Relaxed structures from a DFT study of interstitial H in a stack of monoclinic HfO2(010) between TiN(001) electrodes with 7.5 more O per nm²

They can include metastable forms and reference structures, such as a clean host or a free molecule. Learned potentials proposed many of the starting structures, and made any amorphous part.

A periodic cell (HHf56N60O128Ti60), relaxed in r2SCAN:
305
Lattice="10.59 0 0 3.6134 10.0883 0 0.1705 -0.6816 30.7804" pbc="T T T"
Ti 1.582 4.243 0.011
Ti 3.888 5.972 0.029
Ti 12.756 8.485 0.038
Ti 3.298 1.73 0.158
N 10.098 4.847 0.217
N 5.957 5.495 0.237
N 8.285 7.237 0.156
N 9.596 0.366 0.339
N 1.226 2.172 0.321
N 7.568 3.097 0.336
N 3.592 3.858 0.301
N 12.44 6.375 0.267
N 4.268 7.976 0.342
N 10.713 8.889 0.258
N 6.581 9.703 0.348
N 5.306 1.437 0.355
Ti 10.027 4.721 2.127
Ti 8.322 7.226 2.099
Ti 7.695 3.016 2.231
Ti 9.457 0.493 2.288
N 7.395 0.914 2.256
Ti 5.347 1.336 2.333
Ti 1.179 2.176 2.306
N 12.096 4.28 2.281
N 8.021 5.144 2.296
Ti 5.981 5.539 2.282
N 3.904 5.949 2.312
Ti 12.413 6.379 2.312
N 12.747 8.467 2.325
Ti 10.663 8.904 2.254
Ti 6.6 9.683 2.319
N 0.931 0.049 2.37
N 3.267 1.747 2.351
N 9.742 2.612 2.392
N 5.638 3.449 2.39
Ti 3.616 3.864 2.366
N 10.353 6.803 2.384
N 6.299 7.613 2.388
Ti 4.245 8.037 2.366
N 8.641 9.3 2.365
Ti 12.075 4.293 4.437
Ti 0.904 0.07 4.484
N 9.44 0.491 4.46
Ti 7.387 0.91 4.471
N 5.335 1.328 4.484
Ti 3.281 1.748 4.459
N 1.209 2.177 4.458
Ti 9.731 2.625 4.46
N 7.7 3.023 4.486
Ti 5.668 3.44 4.489
N 3.578 3.856 4.467
N 10.057 4.701 4.453
Ti 8.037 5.112 4.485
N 5.975 5.528 4.473
Ti 3.899 5.953 4.471
N 12.414 6.378 4.471
Ti 10.352 6.795 4.458
N 8.333 7.205 4.489
Ti 6.314 7.614 4.505
N 4.221 8.05 4.478
Ti 12.721 8.466 4.454
N 10.688 8.884 4.458
Ti 8.659 9.281 4.484
N 6.59 9.729 4.486
N 0.918 0.07 6.589
Ti 9.428 0.482 6.613
N 3.256 1.768 6.573
Ti 1.199 2.223 6.625
N 9.748 2.606 6.578
N 5.642 3.44 6.619
Ti 3.554 3.87 6.581
N 12.09 4.293 6.554
N 8.036 5.105 6.56
Ti 5.976 5.527 6.634
N 3.895 5.957 6.631
N 10.368 6.764 6.648
Ti 4.183 8.041 6.578
N 12.75 8.458 6.553
N 8.647 9.295 6.552
Ti 6.621 9.729 6.637
N 7.38 0.906 6.685
Ti 5.319 1.326 6.656
Ti 7.725 3.004 6.692
Ti 12.408 6.368 6.667
N 6.293 7.626 6.661
Ti 10.694 8.891 6.713
Ti 10.067 4.681 6.848
Ti 8.362 7.186 6.819
N 9.467 0.378 8.587
N 5.183 1.451 8.606
N 1.22 2.2 8.594
N 3.532 3.929 8.604
N 4.209 8.047 8.643
N 10.815 8.814 8.609
N 6.574 9.732 8.622
N 7.673 3.018 8.686
N 5.949 5.532 8.677
N 12.434 6.415 8.705
N 8.29 7.067 8.728
Ti 0.887 0.086 8.785
N 10.107 4.668 8.786
Ti 5.631 3.421 8.912
Ti 3.915 5.935 8.922
Ti 6.217 7.667 8.941
Ti 7.477 0.843 9.034
Ti 3.147 1.955 9.177
Ti 10.361 6.885 9.306
Ti 12.79 8.387 9.278
Ti 9.681 2.629 9.521
Ti 12.135 4.178 9.493
Ti 7.978 5.103 9.617
Ti 8.318 9.835 9.713
O 6.421 0.341 10.486
O 1.038 0.376 10.52
O 8.627 1.311 10.603
O 2.719 3.042 10.681
O 5.556 3.312 10.685
O 3.73 0.837 10.787
O 10.888 3.101 10.823
O 3.942 5.87 10.823
O 11.303 7.82 10.803
O 6.039 7.946 10.812
O 9.326 6.178 10.861
O 8.609 3.745 10.978
O 11.97 5.305 11.018
O 13.63 8.412 11.008
O 6.894 5.54 11.081
O 8.536 8.595 11.108
Hf 10.263 4.728 12.005
Hf 5.155 4.765 12.033
Hf 4.8 9.119 11.957
Hf 10.25 9.155 12.068
Hf 12.857 6.824 12.169
Hf 7.576 7.076 12.236
Hf 2.985 1.951 12.395
Hf 8.291 2.109 12.405
O 1.47 0.773 13.037
O 6.783 0.854 13.039
O 4.426 3.252 13.293
O 11.353 5.897 13.32
O 6.096 5.977 13.336
O 9.724 3.291 13.42
O 3.478 5.651 13.421
O 8.731 5.732 13.442
O 3.663 8.188 13.428
O 6.344 8.439 13.388
O 11.67 8.356 13.377
O 1.824 3.235 13.505
O 7.05 3.347 13.479
O 9.017 8.277 13.499
O 9.378 0.825 13.598
O 4.104 0.809 13.698
Hf 11.022 1.941 14.435
Hf 5.695 1.961 14.453
Hf 4.9 6.986 14.579
Hf 10.22 6.976 14.58
Hf 3.053 4.164 14.925
Hf 8.339 4.218 14.921
Hf 7.574 9.279 14.936
Hf 12.877 9.267 14.867
O 0.398 0.183 15.497
O 5.689 0.244 15.604
O 4.698 5.292 15.684
O 9.952 5.322 15.689
O 1.644 2.835 15.979
O 4.294 2.823 15.998
O 6.95 2.832 15.979
O 9.597 2.826 15.97
O 3.475 7.874 16.033
O 6.143 7.885 15.955
O 11.44 7.925 15.952
O 8.773 7.881 16.058
O 12.654 5.364 16.21
O 8.354 0.256 16.329
O 7.361 5.335 16.28
O 3.003 0.247 16.363
Hf 11.013 4.214 17.046
Hf 4.902 9.27 17.04
Hf 5.721 4.196 17.064
Hf 10.229 9.286 17.075
Hf 8.391 1.95 17.507
Hf 7.516 6.99 17.516
Hf 12.806 6.986 17.504
Hf 2.981 1.923 17.624
O 1.175 0.952 17.997
O 11.074 5.982 18.147
O 6.736 0.881 18.207
O 5.806 5.918 18.206
O 9.765 3.348 18.522
O 1.751 3.573 18.528
O 3.669 8.382 18.547
O 4.464 3.31 18.553
O 7.121 3.345 18.601
O 6.306 8.39 18.594
O 8.986 8.351 18.555
O 11.63 8.401 18.604
O 4.203 0.725 18.774
O 3.161 5.922 18.934
O 8.455 5.918 18.944
O 9.313 0.912 18.989
H 2.528 1.844 19.555
Hf 5.726 1.931 19.625
Hf 11.115 1.975 19.648
Hf 4.871 6.987 19.644
Hf 10.191 7 19.642
Hf 3.087 4.162 20.063
Hf 8.419 4.196 20.069
Hf 7.62 9.252 20.06
Hf 12.906 9.287 20.067
O 0.466 0.229 20.73
O 5.713 0.235 20.78
O 4.802 5.275 20.791
O 10.11 5.299 20.789
O 6.991 2.819 21.125
O 6.166 7.851 21.112
O 11.461 7.872 21.125
O 4.345 2.801 21.18
O 9.641 2.829 21.178
O 1.656 2.904 21.226
O 3.529 7.896 21.22
O 8.818 7.879 21.201
O 3.075 0.226 21.542
O 7.464 5.28 21.52
O 12.765 5.312 21.516
O 8.368 0.225 21.569
Hf 5.769 4.217 22.204
Hf 11.044 4.249 22.229
Hf 4.965 9.256 22.226
Hf 10.252 9.263 22.242
Hf 3.07 1.946 22.65
Hf 7.552 7.005 22.647
Hf 8.374 1.946 22.654
Hf 12.854 7.004 22.657
O 1.356 0.876 23.368
O 6.65 0.881 23.396
O 5.898 5.885 23.464
O 11.213 5.891 23.471
O 9.791 3.349 23.684
O 4.502 3.35 23.684
O 6.357 8.392 23.722
O 8.996 8.399 23.739
O 1.837 3.314 23.796
O 7.129 3.317 23.765
O 3.707 8.402 23.776
O 11.643 8.388 23.761
O 8.596 5.919 24.014
O 4 0.917 24.148
O 9.284 0.895 24.146
O 3.283 5.93 24.058
Hf 5.699 1.963 24.836
Hf 10.995 1.953 24.815
Hf 4.936 7.029 24.824
Hf 10.231 7.012 24.811
Hf 8.348 4.256 25.147
Hf 3.076 4.228 25.15
Hf 7.567 9.289 25.28
Hf 12.881 9.265 25.299
O 10.862 0.327 26.046
O 5.586 0.314 26.105
O 9.552 2.954 26.23
O 6.168 7.993 26.203
O 6.904 2.873 26.334
O 4.316 3.017 26.283
O 9.833 5.496 26.273
O 4.51 5.561 26.303
O 8.847 7.938 26.301
O 11.52 7.877 26.257
O 1.631 2.783 26.357
O 12.479 5.242 26.4
O 7.209 5.339 26.395
O 3.566 7.969 26.452
O 8.172 0.283 26.695
O 2.912 0.369 26.664
Hf 10.275 9.119 27.324
Hf 5.017 9.273 27.333
Hf 10.991 4.154 27.503
Hf 5.716 4.396 27.562
Hf 8.317 2.074 27.663
Hf 2.821 6.461 27.707
Hf 8.303 6.501 27.722
Hf 3.177 2.109 27.773
O 10.033 2.627 28.62
O 11.668 5.693 28.647
O 4.933 2.811 28.715
O 6.599 5.914 28.703
O 9.952 7.484 28.745
O 0.631 0.288 28.934
O 1.936 3.286 28.917
O 7.261 3.404 28.916
O 9.239 5.045 28.857
O 4.038 5.353 28.903
O 7.673 8.125 28.897
O 13.001 7.915 29.046
O 5.252 8.17 29.042
O 6.317 -0.169 29.119
O 3.307 0.752 29.198
O 8.525 0.8 29.244
Ti 10.25 1.378 30.009
Ti 10.582 6.125 30.118
Ti 6.428 7.041 30.236
Ti 8.878 8.597 30.204
Ti 8.201 4.343 30.419
Ti 5.769 2.839 30.454
Ti 4.825 9.259 30.548
Ti 7.466 0.297 30.694

A periodic cell (HHf56N60O128Ti60), relaxed in r2SCAN:
305
Lattice="10.59 0 0 3.6134 10.0883 0 0.1705 -0.6816 30.7804" pbc="T T T"
Ti 1.577 4.241 0.06
Ti 3.9 5.966 0.078
Ti 12.759 8.484 0.053
Ti 3.297 1.715 0.177
N 10.097 4.822 0.219
N 5.959 5.477 0.249
N 8.305 7.227 0.162
N 9.588 0.372 0.342
N 1.227 2.156 0.321
N 7.586 3.09 0.338
N 3.597 3.847 0.302
N 12.437 6.373 0.265
N 4.265 7.977 0.346
N 10.711 8.886 0.26
N 5.31 1.419 0.358
N 6.591 9.694 0.352
Ti 8.326 7.221 2.112
Ti 7.7 3.01 2.245
Ti 10.028 4.716 2.152
Ti 9.459 0.493 2.304
N 7.398 0.909 2.257
Ti 5.351 1.331 2.344
Ti 1.18 2.171 2.322
N 12.102 4.275 2.271
N 8.024 5.139 2.298
Ti 5.988 5.536 2.29
N 3.907 5.946 2.308
Ti 12.412 6.375 2.32
N 12.749 8.466 2.326
Ti 10.664 8.902 2.265
Ti 6.604 9.676 2.335
N 0.933 0.045 2.366
N 3.271 1.741 2.351
N 9.744 2.609 2.391
N 5.643 3.44 2.388
Ti 3.618 3.854 2.369
N 10.358 6.799 2.379
N 6.301 7.608 2.385
Ti 4.251 8.038 2.372
N 8.644 9.296 2.366
Ti 12.082 4.289 4.428
Ti 0.907 0.067 4.487
N 9.445 0.489 4.46
Ti 7.391 0.907 4.472
N 5.337 1.326 4.484
Ti 3.284 1.747 4.458
N 1.212 2.174 4.46
Ti 9.735 2.623 4.461
N 7.703 3.022 4.486
Ti 5.67 3.439 4.492
N 3.583 3.852 4.469
N 10.06 4.7 4.453
Ti 8.039 5.108 4.485
N 5.978 5.524 4.473
Ti 3.902 5.951 4.472
N 12.417 6.379 4.473
Ti 10.357 6.794 4.46
N 8.336 7.203 4.491
Ti 6.314 7.614 4.516
N 4.222 8.05 4.477
Ti 12.725 8.464 4.452
N 10.692 8.881 4.46
Ti 8.66 9.279 4.484
N 6.593 9.728 4.486
N 0.921 0.073 6.594
Ti 9.43 0.483 6.603
Ti 5.324 1.322 6.64
N 3.259 1.769 6.579
Ti 1.201 2.225 6.611
N 9.751 2.607 6.58
N 5.646 3.437 6.618
Ti 3.554 3.865 6.575
N 12.094 4.294 6.56
N 8.038 5.104 6.566
Ti 5.983 5.527 6.626
N 3.898 5.956 6.638
N 10.371 6.764 6.648
Ti 4.186 8.049 6.576
N 12.752 8.463 6.556
N 8.651 9.294 6.554
Ti 6.625 9.731 6.623
N 7.384 0.905 6.686
Ti 7.732 3.001 6.68
Ti 12.408 6.368 6.658
N 6.293 7.627 6.673
Ti 10.695 8.893 6.701
Ti 10.07 4.681 6.835
Ti 8.367 7.186 6.794
N 9.472 0.393 8.587
N 5.198 1.441 8.601
N 1.215 2.204 8.593
N 3.54 3.924 8.6
N 4.209 8.055 8.645
N 10.802 8.817 8.611
N 6.579 9.744 8.623
N 7.684 3.017 8.686
N 5.957 5.529 8.68
N 12.437 6.43 8.695
N 8.296 7.081 8.724
Ti 0.896 0.098 8.771
N 10.093 4.673 8.782
Ti 5.634 3.419 8.894
Ti 3.907 5.936 8.871
Ti 6.228 7.662 8.887
Ti 7.476 0.845 9.017
Ti 3.17 1.93 9.161
Ti 12.799 8.404 9.25
Ti 10.368 6.886 9.285
Ti 9.679 2.615 9.491
Ti 12.143 4.133 9.455
Ti 7.985 5.098 9.561
Ti 8.339 9.819 9.657
O 1.06 0.393 10.526
O 6.426 0.359 10.488
O 8.642 1.293 10.609
O 2.727 3.046 10.676
O 5.559 3.297 10.681
O 3.751 0.83 10.777
O 10.889 3.089 10.816
O 3.919 5.879 10.83
O 11.314 7.822 10.809
O 6.052 7.934 10.818
O 9.319 6.188 10.864
O 8.608 3.738 10.98
O 11.964 5.3 10.994
O 13.64 8.417 11.014
O 6.899 5.525 11.069
O 8.543 8.607 11.109
Hf 4.807 9.114 11.913
Hf 10.264 4.721 11.958
Hf 5.165 4.772 11.97
Hf 10.258 9.163 12.028
Hf 12.864 6.797 12.095
Hf 7.581 7.071 12.174
Hf 2.992 1.94 12.352
Hf 8.315 2.116 12.379
O 6.81 0.861 13.036
O 1.486 0.766 13.057
O 4.432 3.264 13.274
O 11.367 5.885 13.3
O 6.1 5.967 13.319
O 9.742 3.299 13.422
O 3.477 5.692 13.443
O 6.351 8.425 13.402
O 11.661 8.36 13.397
O 1.841 3.231 13.513
O 7.075 3.349 13.483
O 8.742 5.748 13.46
O 3.681 8.238 13.458
O 9.024 8.295 13.499
O 9.399 0.826 13.613
O 4.123 0.811 13.68
Hf 11.032 1.936 14.406
Hf 5.717 1.963 14.398
Hf 4.929 7.005 14.536
Hf 10.243 6.983 14.522
Hf 12.893 9.256 14.845
Hf 3.081 4.193 14.86
Hf 8.358 4.236 14.892
Hf 7.598 9.266 14.881
O 0.381 0.241 15.589
O 5.691 0.255 15.587
O 4.725 5.306 15.671
O 10.001 5.324 15.683
O 1.652 2.825 15.999
O 4.302 2.83 15.955
O 6.947 2.844 15.977
O 9.595 2.839 15.982
O 6.148 7.908 15.976
O 11.456 7.903 15.959
O 3.496 7.889 16.053
O 8.788 7.885 16.055
O 12.694 5.338 16.244
O 8.33 0.252 16.33
O 7.397 5.346 16.294
O 3.027 0.257 16.358
Hf 5.736 4.227 17.039
Hf 11.032 4.236 17.004
Hf 4.92 9.288 17.041
Hf 10.215 9.283 17.033
Hf 3.055 1.965 17.474
Hf 8.336 1.956 17.458
Hf 7.515 7.019 17.5
Hf 12.813 6.996 17.476
O 1.341 0.905 18.22
O 6.634 0.9 18.169
O 5.81 5.942 18.205
O 11.112 5.939 18.185
O 4.472 3.345 18.508
O 9.758 3.389 18.493
O 1.82 3.384 18.593
O 7.123 3.353 18.61
O 3.668 8.416 18.572
O 6.303 8.413 18.622
O 8.964 8.393 18.553
O 11.605 8.392 18.591
O 3.165 5.947 18.94
O 3.985 0.902 18.973
O 9.287 0.924 18.974
O 8.446 5.941 18.95
Hf 5.708 1.959 19.64
Hf 10.97 2.118 19.588
Hf 4.886 6.996 19.649
Hf 10.172 6.991 19.64
H 1.12 -0.095 19.858
Hf 12.827 9.239 20.042
Hf 3.119 4.228 20.079
Hf 8.381 4.226 20.082
Hf 7.622 9.257 20.084
O 0.562 0.191 20.606
O 5.734 0.229 20.756
O 4.818 5.298 20.8
O 10.12 5.272 20.775
O 1.681 2.84 21.096
O 6.975 2.832 21.13
O 9.631 2.809 21.147
O 6.164 7.853 21.121
O 11.453 7.866 21.103
O 4.327 2.83 21.171
O 3.512 7.946 21.238
O 8.821 7.874 21.207
O 7.465 5.289 21.531
O 12.771 5.295 21.522
O 3.062 0.205 21.564
O 8.419 0.219 21.567
Hf 5.765 4.218 22.246
Hf 11.064 4.219 22.23
Hf 4.996 9.191 22.347
Hf 10.253 9.257 22.264
Hf 3.07 1.934 22.654
Hf 8.359 1.942 22.681
Hf 7.565 7.001 22.677
Hf 12.855 6.997 22.691
O 1.293 0.884 23.303
O 6.635 0.885 23.376
O 11.186 5.883 23.433
O 5.887 5.899 23.467
O 1.831 3.302 23.747
O 4.491 3.338 23.678
O 9.779 3.339 23.65
O 6.353 8.398 23.729
O 8.996 8.389 23.733
O 11.646 8.38 23.745
O 7.117 3.322 23.765
O 3.709 8.371 23.808
O 8.577 5.907 24.025
O 3.972 0.906 24.146
O 3.259 5.906 24.062
O 9.254 0.887 24.156
Hf 10.968 1.956 24.835
Hf 10.219 6.99 24.832
Hf 5.683 1.97 24.872
Hf 4.92 6.985 24.893
Hf 3.05 4.197 25.189
Hf 8.33 4.25 25.193
Hf 7.557 9.298 25.328
Hf 12.866 9.257 25.334
O 10.863 0.313 26.024
O 5.581 0.305 26.101
O 9.551 2.931 26.213
O 11.505 7.87 26.24
O 6.155 7.99 26.208
O 1.632 2.79 26.318
O 6.914 2.863 26.325
O 4.305 2.974 26.27
O 4.506 5.513 26.291
O 9.831 5.476 26.257
O 8.84 7.926 26.302
O 12.478 5.247 26.409
O 7.202 5.342 26.415
O 3.559 7.951 26.469
O 8.168 0.265 26.702
O 2.899 0.363 26.676
Hf 10.269 9.101 27.351
Hf 5.002 9.274 27.375
Hf 10.993 4.149 27.548
Hf 5.714 4.412 27.637
Hf 8.317 2.061 27.693
Hf 3.176 2.107 27.818
Hf 2.815 6.445 27.763
Hf 8.308 6.501 27.765
O 10.034 2.61 28.606
O 4.932 2.799 28.718
O 11.669 5.695 28.655
O 6.611 5.916 28.729
O 9.963 7.482 28.743
O 0.614 0.294 28.942
O 1.928 3.287 28.906
O 7.26 3.398 28.913
O 9.251 5.031 28.854
O 4.064 5.338 28.899
O 7.681 8.129 28.908
O 13.002 7.922 29.047
O 5.253 8.165 29.049
O 6.313 -0.161 29.115
O 3.3 0.737 29.202
O 8.525 0.785 29.243
Ti 10.236 1.394 30.06
Ti 10.583 6.119 30.165
Ti 8.89 8.605 30.233
Ti 6.428 7.08 30.272
Ti 8.2 4.337 30.438
Ti 5.767 2.817 30.485
Ti 4.809 9.282 30.563
Ti 7.475 0.292 30.711

A periodic cell (HHf56N60O128Ti60), relaxed in r2SCAN:
305
Lattice="10.59 0 0 3.6134 10.0883 0 0.1705 -0.6816 30.7804" pbc="T T T"
Ti 1.576 4.24 0.062
Ti 3.901 5.965 0.078
Ti 12.762 8.483 0.052
Ti 3.298 1.714 0.176
N 10.099 4.817 0.217
N 5.961 5.47 0.249
N 8.307 7.228 0.161
N 9.584 0.375 0.341
N 1.227 2.156 0.32
N 7.597 3.082 0.332
N 3.598 3.846 0.3
N 12.438 6.373 0.263
N 4.267 7.978 0.343
N 10.713 8.885 0.258
N 5.313 1.418 0.356
N 6.592 9.696 0.351
Ti 8.328 7.22 2.109
Ti 7.703 3.008 2.244
Ti 10.03 4.715 2.154
Ti 9.46 0.491 2.305
N 7.401 0.908 2.258
Ti 5.354 1.329 2.342
Ti 1.182 2.17 2.321
N 12.105 4.274 2.27
N 8.026 5.137 2.295
Ti 5.99 5.533 2.287
N 3.909 5.945 2.306
Ti 12.414 6.375 2.319
N 12.751 8.465 2.325
Ti 10.666 8.9 2.265
Ti 6.606 9.676 2.334
N 0.934 0.044 2.364
N 3.273 1.74 2.35
N 9.746 2.607 2.39
N 5.646 3.438 2.386
Ti 3.62 3.853 2.368
N 10.36 6.797 2.377
N 6.303 7.607 2.383
Ti 4.253 8.037 2.369
N 8.646 9.295 2.364
Ti 12.084 4.288 4.427
Ti 0.91 0.065 4.486
N 9.447 0.488 4.46
Ti 7.393 0.906 4.472
N 5.34 1.324 4.483
Ti 3.287 1.746 4.457
N 1.215 2.173 4.459
Ti 9.738 2.622 4.46
N 7.706 3.021 4.484
Ti 5.673 3.437 4.491
N 3.586 3.851 4.468
N 10.062 4.699 4.452
Ti 8.041 5.107 4.485
N 5.98 5.523 4.471
Ti 3.905 5.95 4.471
N 12.42 6.378 4.472
Ti 10.359 6.793 4.459
N 8.338 7.202 4.49
Ti 6.316 7.612 4.515
N 4.225 8.049 4.476
Ti 12.728 8.462 4.452
N 10.694 8.879 4.459
Ti 8.662 9.278 4.483
N 6.595 9.727 4.485
N 0.924 0.071 6.594
Ti 9.433 0.482 6.604
Ti 5.326 1.321 6.64
N 3.262 1.768 6.578
Ti 1.204 2.224 6.611
N 9.754 2.605 6.579
N 5.649 3.436 6.617
Ti 3.556 3.864 6.574
N 12.097 4.293 6.559
N 8.04 5.102 6.565
Ti 5.986 5.525 6.626
N 3.901 5.955 6.637
N 10.374 6.763 6.647
Ti 4.189 8.047 6.576
N 12.754 8.461 6.555
N 8.654 9.293 6.553
Ti 6.627 9.73 6.623
N 7.386 0.904 6.686
Ti 7.734 3 6.68
Ti 12.411 6.367 6.657
N 6.295 7.626 6.672
Ti 10.698 8.892 6.702
Ti 10.073 4.68 6.835
Ti 8.369 7.185 6.794
N 9.475 0.391 8.587
N 5.2 1.44 8.601
N 1.219 2.203 8.592
N 3.543 3.923 8.6
N 4.211 8.053 8.645
N 10.805 8.816 8.611
N 6.582 9.743 8.623
N 7.687 3.015 8.686
N 5.96 5.528 8.679
N 12.439 6.429 8.695
N 8.299 7.08 8.724
Ti 0.899 0.096 8.772
N 10.096 4.671 8.781
Ti 5.636 3.418 8.895
Ti 3.91 5.935 8.872
Ti 6.231 7.661 8.889
Ti 7.479 0.844 9.019
Ti 3.172 1.93 9.162
Ti 10.37 6.885 9.286
Ti 12.802 8.402 9.252
Ti 9.682 2.614 9.492
Ti 12.146 4.133 9.456
Ti 7.988 5.096 9.563
Ti 8.342 9.818 9.66
O 1.063 0.392 10.527
O 6.429 0.358 10.489
O 8.645 1.291 10.609
O 2.73 3.045 10.676
O 5.561 3.297 10.68
O 3.754 0.829 10.777
O 10.892 3.088 10.816
O 3.922 5.878 10.829
O 11.318 7.821 10.809
O 6.055 7.934 10.818
O 9.323 6.186 10.864
O 8.612 3.736 10.98
O 11.967 5.3 10.994
O 13.643 8.416 11.016
O 6.903 5.524 11.07
O 8.547 8.605 11.109
Hf 4.81 9.113 11.915
Hf 10.267 4.719 11.959
Hf 5.168 4.773 11.971
Hf 10.263 9.161 12.03
Hf 12.867 6.797 12.097
Hf 7.585 7.07 12.176
Hf 2.996 1.939 12.353
Hf 8.321 2.113 12.381
O 6.817 0.858 13.039
O 1.492 0.763 13.06
O 4.437 3.264 13.274
O 11.37 5.881 13.302
O 6.103 5.967 13.32
O 9.747 3.296 13.424
O 3.481 5.692 13.441
O 6.356 8.424 13.401
O 11.666 8.357 13.398
O 1.846 3.229 13.513
O 7.081 3.347 13.482
O 8.746 5.746 13.46
O 3.686 8.238 13.463
O 9.029 8.294 13.499
O 9.406 0.823 13.614
O 4.13 0.809 13.677
Hf 11.038 1.931 14.409
Hf 5.722 1.962 14.397
Hf 4.935 7.007 14.54
Hf 10.247 6.982 14.524
Hf 12.899 9.255 14.85
Hf 3.082 4.196 14.858
Hf 8.363 4.232 14.891
Hf 7.599 9.266 14.883
O 0.381 0.243 15.602
O 5.687 0.259 15.595
O 4.727 5.307 15.672
O 10.002 5.325 15.687
O 1.656 2.826 15.998
O 4.307 2.832 15.95
O 6.952 2.841 15.977
O 9.599 2.841 15.985
O 6.152 7.909 15.975
O 11.458 7.904 15.961
O 3.501 7.889 16.063
O 8.792 7.886 16.054
O 12.694 5.342 16.243
O 8.324 0.255 16.322
O 7.397 5.345 16.286
O 3.025 0.259 16.351
Hf 5.742 4.227 17.036
Hf 11.036 4.237 17.006
Hf 10.218 9.284 17.034
Hf 4.925 9.288 17.059
Hf 3.066 1.968 17.464
Hf 8.344 1.953 17.458
Hf 7.522 7.013 17.496
Hf 12.813 7 17.479
O 1.363 0.897 18.229
O 6.652 0.892 18.186
O 5.816 5.936 18.206
O 11.117 5.936 18.192
O 4.483 3.345 18.507
O 9.776 3.374 18.502
O 7.136 3.348 18.609
O 1.839 3.383 18.583
O 3.667 8.43 18.588
O 6.312 8.396 18.607
O 8.965 8.392 18.553
O 11.605 8.392 18.594
O 9.317 0.903 18.946
O 3.174 5.949 18.931
O 8.456 5.932 18.944
O 3.999 0.9 18.952
Hf 5.707 1.959 19.638
Hf 11.004 2.074 19.551
Hf 4.887 7.007 19.636
Hf 10.171 6.994 19.638
Hf 3.118 4.232 20.075
Hf 8.39 4.218 20.082
Hf 12.826 9.245 20.051
Hf 7.603 9.265 20.071
O 5.694 0.242 20.774
O 4.811 5.309 20.801
O 10.113 5.278 20.781
O 10.939 0.36 20.898
O 1.674 2.841 21.091
O 6.96 2.839 21.133
O 6.173 7.845 21.116
O 11.456 7.873 21.104
O 4.318 2.836 21.168
O 9.624 2.801 21.162
O 8.817 7.88 21.202
O 3.529 7.959 21.224
O 3.023 0.215 21.535
O 8.343 0.247 21.54
O 7.465 5.283 21.53
O 12.764 5.3 21.512
H 10.588 0.896 21.628
Hf 5.751 4.23 22.24
Hf 11.057 4.218 22.223
Hf 5.027 9.156 22.337
Hf 10.239 9.263 22.258
Hf 3.066 1.934 22.653
Hf 8.312 1.963 22.69
Hf 7.578 6.992 22.675
Hf 12.856 6.996 22.685
O 1.313 0.87 23.33
O 6.625 0.884 23.399
O 11.191 5.884 23.432
O 5.886 5.905 23.462
O 1.825 3.301 23.74
O 4.482 3.339 23.677
O 9.768 3.344 23.655
O 6.369 8.39 23.731
O 9 8.383 23.737
O 11.65 8.381 23.738
O 7.099 3.333 23.775
O 3.717 8.365 23.798
O 8.582 5.902 24.024
O 3.974 0.898 24.136
O 9.269 0.877 24.11
O 3.258 5.904 24.056
Hf 10.964 1.958 24.83
Hf 10.222 6.989 24.83
Hf 5.668 1.976 24.881
Hf 4.919 6.983 24.896
Hf 3.04 4.199 25.186
Hf 8.326 4.254 25.2
Hf 7.552 9.3 25.333
Hf 12.862 9.259 25.322
O 10.842 0.321 26.028
O 5.562 0.314 26.116
O 9.543 2.927 26.212
O 11.501 7.875 26.235
O 6.146 7.996 26.209
O 1.624 2.795 26.313
O 6.905 2.87 26.33
O 4.293 2.976 26.268
O 4.5 5.513 26.29
O 9.826 5.477 26.259
O 8.837 7.928 26.302
O 12.47 5.253 26.404
O 7.195 5.352 26.414
O 3.551 7.953 26.462
O 8.153 0.275 26.677
O 2.882 0.368 26.672
Hf 10.264 9.106 27.347
Hf 4.987 9.281 27.374
Hf 10.988 4.15 27.549
Hf 5.711 4.417 27.642
Hf 8.312 2.059 27.691
Hf 3.171 2.108 27.819
Hf 2.812 6.445 27.76
Hf 8.307 6.505 27.767
O 10.026 2.613 28.606
O 4.93 2.801 28.714
O 11.668 5.695 28.654
O 6.608 5.921 28.73
O 9.964 7.484 28.741
O 0.611 0.303 28.943
O 1.923 3.288 28.904
O 7.258 3.399 28.914
O 9.249 5.033 28.855
O 4.062 5.34 28.896
O 7.682 8.132 28.908
O 13.005 7.923 29.045
O 5.252 8.174 29.047
O 6.313 -0.159 29.113
O 3.303 0.738 29.2
O 8.527 0.773 29.229
Ti 10.228 1.402 30.066
Ti 10.583 6.123 30.165
Ti 8.892 8.608 30.234
Ti 6.427 7.09 30.271
Ti 8.205 4.334 30.44
Ti 5.77 2.815 30.482
Ti 4.806 9.292 30.562
Ti 7.481 0.289 30.705
